Relaxed surfaces of TaMo7Ge8Si8 (P4mm)

Miller indices refer to the conventional cell with roughly a = 6.9 Å, c = 7.7 Å. A slab's termination, or an adsorbate's site, needn't be the most stable one. Unless it was free, the lattice is the bulk crystal's, which may come from another functional.

A (001) slab (16 Ge, 14 Mo, 16 Si and 2 Ta atoms), relaxed in r2SCAN with the first 16 atoms held:
48
Lattice="6.8482 0 0 0 6.8482 0 0 0 28.802" pbc="T T F"
Mo 3.424 0 12.424
Mo 0 3.424 12.424
Mo 3.424 3.424 12.43
Ta 0 0 12.456
Ge 1.728 1.728 13.614
Ge 5.12 1.728 13.614
Ge 1.728 5.12 13.614
Ge 5.12 5.12 13.614
Ge 0 0 15.221
Ge 3.424 0 15.195
Ge 0 3.424 15.195
Ge 3.424 3.424 15.188
Mo 1.722 1.722 16.364
Mo 5.126 1.722 16.364
Mo 1.722 5.126 16.364
Mo 5.126 5.126 16.364
Ge 0 0 7.646
Ge 3.424 0 7.637
Ge 0 3.424 7.637
Ge 3.424 3.424 7.628
Mo 1.719 1.719 8.655
Mo 5.129 1.719 8.655
Mo 1.719 5.129 8.655
Mo 5.129 5.129 8.655
Si 1.712 0 10.529
Si 5.136 0 10.529
Si 0 1.712 10.529
Si 3.424 1.709 10.54
Si 1.709 3.424 10.54
Si 5.139 3.424 10.54
Si 0 5.136 10.529
Si 3.424 5.139 10.54
Si 3.424 1.706 18.236
Si 1.706 3.424 18.236
Si 5.143 3.424 18.236
Si 3.424 5.143 18.236
Si 1.706 0 18.258
Si 5.142 0 18.258
Si 0 1.706 18.258
Si 0 5.142 18.258
Mo 3.424 0 20.113
Mo 0 3.424 20.113
Mo 3.424 3.424 20.124
Ta 0 0 20.232
Ge 1.75 1.75 21.164
Ge 5.098 1.75 21.164
Ge 1.75 5.098 21.164
Ge 5.098 5.098 21.164
